Relaxed structures: F-43m ZnTe(110) on R-3m CuInO2(01-12)

3 cells of ZnTe(110) on 4 of CuInO2(01-12), with [001] along [01-1-1]; the film is strained by +2.2% and +0.1% in the plane and −0.5% along its normal. The learned potential PET-MAD placed the film on the substrate, for up to three pairs of terminations. DFT then relaxed up to 6 Å on each side of the interface, with the rest of the substrate held and the rest of the film rigid, and the same atoms of each slab alone.

The strained slab of F-43m ZnTe(110) alone (27 Te and 27 Zn atoms), relaxed in r2SCAN+rVV10:
54
Lattice="0 6.0915 0 -13.1971 0 0 0 0 30.72" pbc="T T F"
Te -10.446 1.107 6.64
Te -6.046 1.109 6.638
Te -1.649 1.108 6.638
Zn -12.647 6.016 7.346
Zn -8.246 6.016 7.345
Zn -3.85 6.015 7.344
Zn -10.442 2.492 8.879
Zn -6.043 2.493 8.877
Zn -1.643 2.491 8.878
Te -12.643 3.994 8.967
Te -8.244 3.994 8.966
Te -3.844 3.993 8.966
Te -10.441 0.968 11.067
Te -6.041 0.969 11.066
Te -1.643 0.968 11.066
Zn -12.639 5.558 11.105
Zn -8.24 5.559 11.105
Zn -3.841 5.558 11.104
Zn -10.44 2.499 13.22
Zn -6.041 2.499 13.22
Zn -1.642 2.499 13.22
Te -12.64 3.997 13.22
Te -8.241 3.997 13.22
Te -3.842 3.997 13.22
Te -10.44 0.952 15.361
Te -6.041 0.952 15.361
Te -1.642 0.952 15.361
Zn -12.64 5.545 15.361
Zn -8.241 5.545 15.361
Zn -3.842 5.545 15.361
Zn -10.44 2.499 17.502
Zn -6.041 2.499 17.502
Zn -1.642 2.499 17.502
Te -12.64 3.997 17.502
Te -8.241 3.997 17.502
Te -3.842 3.997 17.502
Zn -12.639 5.555 19.616
Zn -8.239 5.555 19.616
Zn -3.84 5.555 19.616
Te -10.44 0.965 19.654
Te -6.041 0.965 19.654
Te -1.642 0.965 19.654
Zn -10.442 2.491 21.841
Zn -6.043 2.491 21.841
Zn -1.644 2.491 21.841
Te -12.642 3.992 21.755
Te -8.243 3.992 21.755
Te -3.844 3.992 21.755
Zn -12.644 6.012 23.377
Zn -8.245 6.012 23.377
Zn -3.846 6.012 23.377
Te -10.443 1.113 24.082
Te -6.044 1.113 24.082
Te -1.645 1.113 24.082
